Relaxed structures: amorphous Si62Al23B9La6 oxide

A learned potential made each cell by melting and quenching, and DFT then relaxed it at 0 K.

A cell of the glass, with its volume free (Al9B3La2O65Si22), relaxed in r2SCAN+rVV10:
101
Lattice="11.0402 0 0 0 11.0402 0 0 0 11.0402" pbc="T T T"
Si 9.086 0.6 0.264
O 5.255 2.073 0.342
O 7.308 3.757 0.327
O 7.449 6.05 0.414
O 5.922 8.895 0.554
O 8.888 9.993 0.591
O 7.679 1.22 0.709
B 6.827 4.903 0.896
Si 1.71 10.095 0.88
O 3.164 3.41 1.002
O 0.328 9.244 0.998
O 10.271 1.294 1.127
O 3.224 9.599 1.071
Si 1.967 4.454 1.234
B 3.444 6.743 1.217
Si 4.687 9.063 1.579
O 1.545 0.372 1.83
O 5.843 4.937 1.812
O 2.74 5.758 1.924
O 4.215 7.523 2.003
O 0.723 4.005 2.073
Al 9.714 9.316 2.158
Si 0.133 0.899 2.442
O 9.966 7.716 2.761
O 5.141 9.949 2.818
O 8.114 9.755 3.1
O 10.359 10.7 3.102
Al 5.769 4.378 3.452
O 0.378 1.984 3.626
O 7.232 3.545 3.722
Al 0.241 4.003 3.716
O 8.754 1.693 3.837
Al 6.507 9.702 3.827
B 8.4 2.956 3.906
O 0.475 5.886 4.013
O 4.298 3.547 4.125
Si 10.498 7.177 4.162
Al 8.769 11.03 4.22
O 9.504 3.941 4.271
O 5.421 5.773 4.478
La 2.818 5.579 4.638
O 1.601 3.711 4.821
O 6.157 8.333 4.773
O 6.943 0.001 4.933
O 9.228 6.525 5.019
O 0.24 8.363 4.999
Al 1.212 1.939 5.238
O 3.038 1.528 5.492
Si 4.201 2.706 5.518
Si 5.725 7.01 5.463
O 1.095 10.983 5.504
Si 9.213 5.009 5.563
O 9.548 10.332 5.595
O 5.649 2.124 5.849
Si 11.006 9.772 5.86
O 4.182 7.117 6.18
O 3.441 9.558 6.213
Si 6.606 0.867 6.281
O 7.888 4.535 6.354
Al 2.633 11.038 6.394
O 10.465 4.758 6.521
O 0.41 2.304 6.735
O 3.72 3.79 6.697
O 6.695 6.709 6.706
O 7.99 1.252 6.945
Si 3.955 8.415 7.183
O 5.641 0.108 7.338
O 0.169 9.398 7.423
Si 10.773 3.498 7.546
Si 7.078 5.37 7.498
O 5.357 8.69 7.938
O 2.462 0.469 8.025
O 5.765 4.615 8.016
Si 4.199 4.322 8.185
O 9.503 3.06 8.387
O 2.925 8.144 8.416
Al 8.493 1.686 8.54
O 3.333 5.643 8.538
O 0.67 4.32 8.6
Si 5.664 10.149 8.605
O 7.955 5.748 8.778
O 7.019 2.088 9.37
O 4.017 3.342 9.429
O 1.032 6.854 9.391
Si 2.695 6.868 9.377
O 7.045 10.102 9.401
Si 2.901 0.124 9.497
La 10.63 9.256 9.484
O 4.386 10.523 9.548
O 9.418 0.588 9.709
Si 0.385 5.368 9.772
Si 8.456 6.285 10.206
O 8.56 7.913 10.171
O 1.71 10.26 10.237
O 9.957 5.666 10.352
O 2.848 1.364 10.518
Si 3.832 2.574 10.844
O 1.45 4.898 10.849
Al 7.419 9.158 10.806
Si 6.783 2.297 10.923
O 3.3 6.938 10.887

A cell of the glass, with its volume free (Al8B4La2O65Si22), relaxed in r2SCAN+rVV10:
101
Lattice="11.3811 0 0 0 11.3811 0 0 0 11.3811" pbc="T T T"
O 7.531 3.185 0.385
O 11.156 11.029 0.472
O 7.556 0.571 0.559
Si 9.683 7.716 0.743
O 5.265 4.555 1.12
O 8.178 8.126 1.13
O 9.948 6.164 1.177
Si 6.394 3.49 1.541
Si 4.802 9.657 1.468
O 5.674 8.332 1.59
O 10.673 8.688 1.611
Si 6.655 0.667 1.893
O 5.724 2.014 1.851
Si 10.929 10.252 1.876
O 10.808 4.152 1.988
B 10.078 5.245 2.223
O 3.385 9.307 2.22
Si 7.085 7.943 2.289
O 5.595 10.875 2.268
O 9.646 10.952 2.597
O 7.249 3.882 2.832
O 6.957 6.424 2.821
O 0.776 10.386 2.907
O 7.551 0.89 3.247
O 9.356 5.447 3.384
O 2.87 0.46 3.52
O 7.415 8.901 3.53
Si 7.76 5.23 3.564
O 2.005 7.282 3.567
Si 3.075 8.502 3.568
Si 9.103 0.647 3.651
O 10.081 1.884 3.973
Si 1.645 11.048 4.113
O 4.464 7.922 4.177
O 4.422 3.35 4.329
La 4.783 1.119 4.462
O 2.357 5.166 4.584
B 1.916 6.422 4.642
O 2.382 9.542 4.753
O 7.456 5.072 5.11
Al 7.202 8.963 5.215
O 9.177 0.116 5.271
O 0.692 0.275 5.254
Si 3.663 4.389 5.253
Al 10.672 1.232 5.511
Si 4.834 7.246 5.645
O 4.628 5.655 5.674
O 6.684 10.665 5.679
O 6.46 7.462 5.816
O 1.488 7.024 5.893
O 3.348 0.999 6.152
O 8.548 9.189 6.331
Al 2.346 8.666 6.394
Si 8.162 10.755 6.423
O 0.234 4.767 6.51
O 3.127 3.647 6.589
Al 7.296 5.908 6.567
O 3.942 8.085 6.652
O 10.269 2.124 7.026
Si 3.302 2.165 7.221
Al 10.305 3.911 7.161
Si 0.868 6.064 7.247
O 8.723 4.945 7.33
O 8.382 0.221 7.746
O 1.71 9.415 7.754
O 4.756 2.117 7.99
O 6.407 6.13 8.006
O 11.093 6.923 7.966
O 2.11 5.822 8.23
O 2.156 2.007 8.383
Al 9.636 1.09 8.552
B 8.925 4.774 8.717
O 10.097 4.099 8.921
O 10.913 0.143 9.187
O 4.894 11.122 9.201
Si 2.149 9.232 9.299
Si 4.993 1.35 9.385
Si 6.517 5.603 9.495
O 3.757 9.079 9.5
O 8.078 5.104 9.702
Al 11.251 7.232 9.69
O 6.464 1.728 9.859
O 5.368 4.469 9.854
O 9.068 1.883 10.047
Si 2.34 2.319 9.969
Al 2.114 5.607 9.987
O 1.415 7.989 9.966
B 4.45 10.123 10.018
O 1.794 10.584 10.146
O 2.029 3.837 10.331
O 3.807 1.798 10.43
Si 0.486 0.077 10.463
O 0.41 5.744 10.473
O 9.917 7.879 10.555
O 1.078 1.601 10.764
O 6.086 6.525 10.783
Si 7.688 1.83 10.866
O 3.427 5.992 11.067
La 11.023 3.772 11.216
Si 4.892 5.412 11.161
O 4.664 10.228 11.371

A cell of the glass, with its volume free (Al8B3La3O65Si22), relaxed in r2SCAN+rVV10:
101
Lattice="11.0783 0 0 0 11.0783 0 0 0 11.0783" pbc="T T T"
O 7.476 8.613 0.017
O 4.31 1.857 0.139
Al 0.07 2.741 0.286
O 2.978 6.848 0.38
O 10.52 1.106 0.509
O 9.776 3.968 0.487
O 10.164 9.501 0.518
B 6.282 4.304 0.633
O 7.6 4.872 0.644
Si 0.149 10.765 0.632
B 4.222 7.374 0.757
Si 4.89 0.607 0.998
Si 8.657 9.147 1.009
O 7.907 2.338 1.119
Si 1.893 5.849 1.215
O 3.701 10.694 1.428
Si 8.536 3.726 1.566
O 8.069 10.467 1.613
O 0.834 3.1 1.759
O 5.615 4.206 1.804
O 4.823 6.893 1.856
Al 7.63 0.924 2.025
O 1.112 10.656 1.964
O 2.833 4.779 2.139
O 8.709 8.004 2.146
O 5.848 1.065 2.237
O 1.078 6.768 2.27
Al 4.489 5.333 2.527
Si 2.581 11.02 2.574
Al 2.062 3.076 2.886
O 2.826 1.492 2.961
O 8.316 3.911 3.143
O 9.904 5.778 3.368
Si 0.097 6.699 3.551
O 8.279 1.119 3.66
Si 8.976 8.191 3.71
O 2.951 10.014 3.818
O 10.57 8.185 3.973
O 4.685 5.177 4.237
O 5.416 8.901 4.242
O 8.207 9.523 4.319
La 6.333 2.572 4.359
Al 8.6 5.232 4.443
O 8.022 7.123 4.533
O 2.005 3.456 4.582
O 3.168 7.48 4.622
Si 3.871 8.976 4.647
O 0.91 6.163 4.835
Si 8.266 0.01 4.855
O 6.865 4.827 4.929
B 5.744 5.576 4.982
Al 6.702 8.212 5.192
O 6.836 0.382 5.519
Si 2.212 6.615 5.607
O 9.545 0.103 5.84
O 5.72 6.709 5.83
Si 2.648 3.639 6.004
O 9.243 4.779 6.014
O 4.191 3.038 6.079
O 3.829 9.389 6.263
O 2.752 5.262 6.369
O 7.082 8.967 6.729
O 6.559 2.661 6.762
O 1.894 7.608 6.872
O 1.994 2.919 7.318
Si 9.938 0.449 7.399
O 10.622 1.921 7.383
Si 5.222 3.294 7.358
Si 9.686 5.071 7.505
Si 3.125 8.541 7.45
Al 5.458 6.445 7.6
O 9.995 6.668 7.71
La 6.473 0.439 7.785
O 0.143 4.487 7.804
O 5.108 4.798 7.817
O 0.011 10.5 7.936
Si 0.556 2.919 8.118
O 4.085 7.416 8.125
Si 7.355 8.413 8.217
O 8.582 0.454 8.253
O 6.913 6.893 8.41
O 2.472 9.558 8.501
O 4.861 2.33 8.667
O 8.851 8.729 8.728
O 8.82 4.514 8.767
O 6.253 9.362 9.034
Si 0.938 9.745 9.023
La 2.092 5.69 9.13
Si 9.942 7.572 9.057
O 0.352 8.224 9.247
O 0.665 2.783 9.698
O 3.324 4.08 9.992
Si 4.5 3.044 10.14
O 9.537 6.701 10.339
Al 8.932 5.091 10.396
O 1.105 10.525 10.407
O 5.88 3.86 10.509
Si 6.056 9.241 10.665
O 4.796 8.306 11.004
O 5.801 10.804 11.025
O 1.039 5.332 11.059

A cell of the glass, with its volume free (Al8B3LaO64Si23), relaxed in r2SCAN+rVV10:
99
Lattice="11.0477 0 0 0 11.0477 0 0 0 11.0477" pbc="T T T"
O 10.232 3.558 0.182
Al 9.157 2.198 0.548
O 3.728 3.336 0.536
Si 10.495 10.52 0.68
O 10.514 1.082 0.81
O 1.089 4.991 0.821
O 9.6 6.113 0.778
Si 10.526 4.835 1.136
Si 2.365 5.986 1.131
O 0.909 9.937 1.097
O 4.433 10.194 1.065
O 1.616 7.404 1.278
O 4.569 7.65 1.264
O 5.933 1.841 1.429
Al 4.211 2.125 1.648
O 9.338 9.874 1.634
O 2.693 1.226 1.829
O 8.288 2.811 1.918
Si 1.332 8.753 2.13
Si 4.316 8.966 2.154
O 3.217 5.434 2.341
Si 6.841 2.782 2.55
O 5.975 4.143 2.583
O 10.261 4.481 2.678
O 2.808 9.058 2.795
O 1.248 3.036 2.984
O 11.043 8.544 3.056
Al 4.393 4.526 3.242
O 5.537 9.036 3.195
Si 9.629 9.407 3.165
Si 2.377 1.901 3.304
O 3.827 2.768 3.324
Si 10.962 3.506 3.77
O 8.208 8.852 3.754
O 6.846 2.002 3.971
O 10.051 10.703 3.996
O 10.19 2.226 4.331
Si 6.676 8.886 4.341
O 1.943 1.018 4.508
O 4.498 5.238 4.778
O 8.846 5.305 4.933
B 10.197 5.578 4.919
O 0.097 4.545 4.998
O 10.648 6.838 4.962
Si 10.006 0.811 5.098
O 6.48 7.521 5.187
O 2.341 6.761 5.31
O 6.347 10.101 5.347
Si 7.256 1.846 5.538
O 8.521 0.848 5.741
Si 3.544 5.841 5.892
Si 0.898 7.238 5.881
O 3.774 10.918 5.929
O 0.869 8.809 5.999
O 0.064 0.437 6.233
Al 2.205 0.623 6.223
O 7.697 3.248 6.162
Si 8.243 4.725 6.324
Si 5.297 10.912 6.31
O 5.978 1.34 6.38
Si 6.135 6.911 6.636
O 2.872 4.68 6.758
O 6.99 5.572 6.875
O 4.543 6.713 6.872
O 2.371 2.111 7.075
Al 0.207 9.932 7.098
O 0.615 6.426 7.281
O 9.483 4.779 7.36
Si 2.339 3.537 7.734
O 5.426 10.23 7.791
O 1.756 10.516 7.779
O 6.628 7.866 7.859
O 9.877 9.239 7.861
Si 10.89 5.221 8.022
O 0.805 3.934 8.238
Si 6.308 9.22 8.629
O 3.174 3.624 9.121
B 2.121 10.853 9.073
O 7.644 9.889 9.202
Si 9.14 9.236 9.274
O 10.469 5.793 9.471
O 1.55 0.813 9.718
O 3.095 10.078 9.71
O 8.79 7.759 9.894
O 7.914 5.197 10.035
O 5.577 5.794 10.041
O 5.28 8.84 9.961
O 6.015 3.597 10.128
B 6.623 4.855 10.053
O 5.207 0.652 10.169
O 10.125 10.059 10.237
Al 4.222 4.371 10.27
Si 9.155 6.252 10.266
O 8.042 1.628 10.449
Si 4.46 10.331 10.508
Al 6.39 1.848 10.655
Al 4.693 7.179 10.693
O 3.284 5.993 10.765
La 1.443 2.543 10.986

A cell of the glass, with its volume free (Al8B3La3O65Si22), relaxed in r2SCAN+rVV10:
101
Lattice="11.0804 0 0 0 11.0804 0 0 0 11.0804" pbc="T T T"
O 1.704 2.631 0.126
O 3.772 6.013 0.319
Si 5.446 0.673 0.368
O 4.226 1.813 0.558
Si 0.436 8.086 0.658
Si 7.481 4.209 0.874
O 6.214 5.281 0.905
Si 9.858 10.768 0.853
O 10.93 9.553 1.029
Si 9.045 6.507 1.215
O 1.931 7.917 1.226
Al 0.681 2.159 1.391
O 10.592 6.962 1.361
O 10.444 1.065 1.474
O 8.899 4.855 1.458
Si 3.21 6.985 1.505
O 8.436 10.357 1.512
O 4.485 7.946 1.723
O 6.132 0.661 1.864
O 7.185 3.103 2.02
O 8.196 7.068 2.495
O 3.767 10.406 2.534
Si 7.217 10.732 2.533
O 0.267 3.446 2.604
O 1.847 1.653 2.729
O 2.818 6.082 2.781
Si 4.698 9.123 2.8
O 6.285 9.448 2.931
Al 2.624 0.213 3.399
La 5.36 3.54 3.392
La 9.111 3.428 3.64
Si 1.381 2.932 3.692
O 7.912 0.353 3.815
O 1.204 10.305 3.791
O 7.003 4.993 3.878
Si 8.051 6.276 3.925
O 2.616 3.907 3.995
O 4.073 8.368 4.114
O 9.42 5.491 4.304
Si 2.832 5.556 4.307
B 0.474 9.719 4.621
O 3.303 1.098 4.725
O 4.404 5.434 4.751
O 0.58 2.537 5.035
O 7.615 7.451 4.988
O 5.84 1.633 5.076
O 1.801 6.185 5.336
Al 7.4 0.778 5.41
O 10.796 9.18 5.455
O 4.915 10.255 5.544
Si 4.577 0.76 5.646
Si 4.142 8.825 5.654
O 8.506 2.093 5.855
O 2.63 9.162 6.16
B 7.23 7.243 6.273
Al 4.995 5.917 6.361
O 4.736 7.621 6.485
Si 0.692 2.94 6.657
O 6.761 6.008 6.685
O 7.205 10.734 6.685
O 0.287 4.446 6.819
Al 0.793 6.085 6.835
O 4.278 1.126 7.183
O 10.353 7.029 7.23
Al 10.49 8.751 7.17
B 1.959 9.757 7.162
Si 9.093 2.397 7.347
O 2.12 2.563 7.274
O 4.268 4.72 7.342
O 7.487 8.17 7.278
O 1.889 11.076 7.347
O 10.656 2.003 7.357
Si 2.816 1.225 7.842
Si 6.814 9.627 7.788
O 9.833 10.194 7.812
O 8.679 3.802 7.934
O 1.095 8.951 7.91
O 1.824 6.485 8.199
O 5.305 9.524 8.265
O 5.987 3.006 8.384
O 8.464 1.358 8.527
Si 4.859 4.098 8.682
La 8.267 5.891 8.722
Si 1.763 7.825 9.047
Si 8.964 10.859 8.966
O 7.662 9.945 9.155
O 2.912 1.135 9.435
Al 7.209 2.426 9.441
O 5.632 5.324 9.481
O 3.096 8.493 9.57
O 3.705 3.587 9.71
Al 4.755 9.024 9.865
O 0.538 7.84 10.136
O 9.731 11.054 10.348
O 5.703 7.644 10.432
O 6.569 1.239 10.471
Si 3.127 2.322 10.532
O 7.804 3.74 10.456
O 8.54 6.74 10.798
Si 5.329 6.16 10.857
O 4.883 10.338 10.994

A cell of the glass, with its volume free (Al9B3La2O65Si22), relaxed in r2SCAN+rVV10:
101
Lattice="11.5312 0 0 0 11.5312 0 0 0 11.5312" pbc="T T T"
O 2.906 0.699 0.216
O 7.804 1.358 0.205
Al 0.842 3.843 0.186
La 5.901 5.45 0.249
O 5.692 8.462 0.175
O 1.687 5.36 0.362
O 9.173 8.049 0.486
Si 7.449 11.359 0.618
Si 9.766 9.528 0.702
O 9.204 5.474 0.936
O 3.472 9.659 0.966
O 8.68 10.562 1.332
O 11.299 3.845 1.51
Si 4.724 8.677 1.466
O 6.145 11.401 1.539
O 11.044 9.365 1.686
O 6.353 4.021 1.916
O 4.304 7.2 1.944
Si 9.968 4.533 2.036
O 8.93 3.391 2.412
O 5.289 9.575 2.731
B 5.544 10.923 2.688
Si 7.4 3.39 2.948
O 10.228 5.553 3.298
Si 11.05 9.053 3.258
O 7.264 1.816 3.433
O 5.206 0.276 3.681
La 2.776 6.745 3.663
O 0.307 7.612 3.707
O 9.611 8.327 3.701
O 0.031 10.406 3.934
Si 10.351 6.909 4.114
O 7.387 4.344 4.276
Si 6.268 1.201 4.565
O 2.862 8.707 4.585
O 3.398 5.157 5.028
B 3.207 9.776 5.335
O 5.827 2.556 5.384
Si 0.667 10.732 5.397
O 2.264 10.852 5.453
O 6.67 0.177 5.746
Si 6.76 3.885 5.702
O 10.07 6.565 5.666
O 11.088 3.173 5.783
O 11.497 0.538 5.995
O 4.366 9.889 6.007
O 0.177 9.401 6.201
O 5.768 4.997 6.282
Si 4.12 5.023 6.469
O 8.08 3.643 6.643
Si 0.177 1.982 6.689
Al 5.333 11.101 6.694
Al 9.767 3.673 6.823
O 3.746 3.718 7.334
O 3.778 6.353 7.33
Si 9.887 6.659 7.258
O 4.34 0.858 7.503
O 1.544 2.027 7.475
Si 0.337 8.993 7.737
Al 3.221 2.203 7.841
O 10.357 5.139 7.806
O 8.388 6.85 7.752
O 10.495 2.356 7.93
O 10.891 7.709 7.944
O 1.849 8.599 8.123
O 5.98 10.701 8.328
O 11.505 10.295 8.603
O 9.111 11.29 8.724
Al 4.455 6.65 8.847
O 6.079 6.151 9.006
Si 7.401 7.03 9.036
Al 7.469 11.201 9.092
Al 4.958 0.59 9.165
O 1.48 5.469 9.244
O 7.071 8.57 9.215
Al 11.33 5.257 9.336
O 4.212 8.422 9.33
O 6.636 1.293 9.419
Si 2.593 8.728 9.55
Si 10.38 2.372 9.589
Si 10.455 11.028 9.558
O 3.571 1.726 9.659
O 8.84 2.714 9.833
O 10.981 0.966 10.086
Al 5.776 9.338 10.15
O 11.227 3.651 10.183
O 2.291 10.181 10.191
O 3.856 5.83 10.329
O 8.033 6.38 10.417
O 10.637 6.395 10.418
Si 7.387 2.336 10.484
O 4.703 10.865 10.459
Si 2.254 6.032 10.553
O 2.021 7.65 10.601
O 6.477 3.588 10.708
O 7.195 10.563 10.732
O 10.289 10.087 10.834
B 2.82 1.764 10.861
O 2.035 2.774 11.158
Si 9.358 6.603 11.331
Si 3.311 10.74 11.327
